Relaxed surfaces of IrCuAl2 (Cmme)

Miller indices refer to the conventional cell with roughly a = 5.1 Å, b = 8.1 Å, c = 5.2 Å. A slab's termination, or an adsorbate's site, needn't be the most stable one. Unless it was free, the lattice is the bulk crystal's, which may come from another functional.

A (110) slab (12 Al, 6 Cu and 6 Ir atoms), relaxed in r2SCAN+rVV10:
24
Lattice="4.7486 0 0 0 5.192 0 0 0 25.0252" pbc="T T F"
Al 0.672 2.679 6.963
Al 3.125 0.957 7.135
Cu 0.748 5.174 7.197
Ir 3.092 3.597 7.31
Al 1.987 2.595 9.243
Cu 2.06 0.036 9.337
Ir 4.394 1.664 9.326
Al 4.435 4.306 9.317
Al 0.999 0.9 11.434
Al 3.362 2.585 11.425
Ir 0.998 3.538 11.453
Cu 3.378 5.181 11.457
Cu 4.71 0.011 13.569
Ir 2.341 1.654 13.572
Al 4.726 2.607 13.6
Al 2.341 4.292 13.591
Al 3.653 0.886 15.708
Ir 3.694 3.528 15.7
Cu 1.279 5.156 15.689
Al 1.352 2.597 15.783
Ir 0.248 1.595 17.715
Cu 2.591 0.018 17.828
Al 0.214 4.235 17.89
Al 2.668 2.513 18.063

A (111) slab (16 Al, 8 Cu and 8 Ir atoms), relaxed in r2SCAN+rVV10:
32
Lattice="4.7486 0 0 2.0527 6.73 0 0 0 27.0198" pbc="T T F"
Al 0.558 1.325 7.388
Al 6.033 5.56 7.692
Cu 2.905 1.993 7.848
Ir 3.756 6.162 8.401
Ir 5.141 3.307 8.806
Al 2.744 4.07 9.218
Cu 4.105 0.659 9.506
Al 1.714 1.364 9.984
Al 5.118 5.343 10.455
Al 4.063 2.729 11.006
Cu 2.757 6.001 11.053
Ir 1.706 3.416 11.62
Ir 3.048 0.602 12.109
Al 0.672 1.327 12.667
Cu 4.087 4.686 12.694
Al 1.708 5.371 13.259
Al 3.041 2.641 13.761
Cu 5.41 3.325 14.326
Al 4.076 6.685 14.352
Ir 4.396 0.679 14.911
Ir 3.042 4.595 15.4
Cu 1.991 2.01 15.967
Al 5.434 5.282 16.014
Al 4.38 2.668 16.565
Al 3.035 6.647 17.036
Cu 3.34 0.622 17.514
Al 2.005 3.941 17.802
Ir 4.356 4.704 18.214
Ir 0.993 1.849 18.619
Cu 1.843 6.018 19.172
Al 3.465 2.451 19.328
Al 4.191 6.686 19.632

A (001) slab (24 Al, 12 Cu and 12 Ir atoms), relaxed in r2SCAN+rVV10:
48
Lattice="5.0601 0 0 0 8.037 0 0 0 29.8961" pbc="T T F"
Cu 1.265 0 7.416
Cu 3.795 0 7.416
Al 2.53 1.987 8.12
Al 0 6.05 8.12
Ir 0 1.962 8.855
Ir 2.53 6.075 8.855
Al 1.265 4.019 9.635
Al 3.795 4.019 9.635
Al 1.265 0 9.842
Al 3.795 0 9.842
Ir 2.53 2.032 10.733
Ir 0 6.006 10.733
Al 0 2.034 11.438
Al 2.53 6.003 11.438
Cu 1.265 4.019 12.33
Cu 3.795 4.019 12.33
Cu 1.265 0 12.382
Cu 3.795 0 12.382
Al 2.53 2.022 13.254
Al 0 6.015 13.254
Ir 0 2.003 14.019
Ir 2.53 6.034 14.019
Al 1.265 4.019 14.935
Al 3.795 4.019 14.935
Al 1.265 0 14.962
Al 3.795 0 14.962
Ir 2.53 2.015 15.877
Ir 0 6.022 15.877
Al 0 1.996 16.642
Al 2.53 6.041 16.642
Cu 1.265 4.019 17.514
Cu 3.795 4.019 17.514
Cu 1.265 0 17.566
Cu 3.795 0 17.566
Al 2.53 1.985 18.458
Al 0 6.052 18.458
Ir 0 1.987 19.163
Ir 2.53 6.05 19.163
Al 1.265 4.019 20.054
Al 3.795 4.019 20.054
Al 1.265 0 20.261
Al 3.795 0 20.261
Ir 2.53 2.056 21.042
Ir 0 5.981 21.042
Al 0 2.032 21.776
Al 2.53 6.005 21.776
Cu 1.265 4.019 22.48
Cu 3.795 4.019 22.48
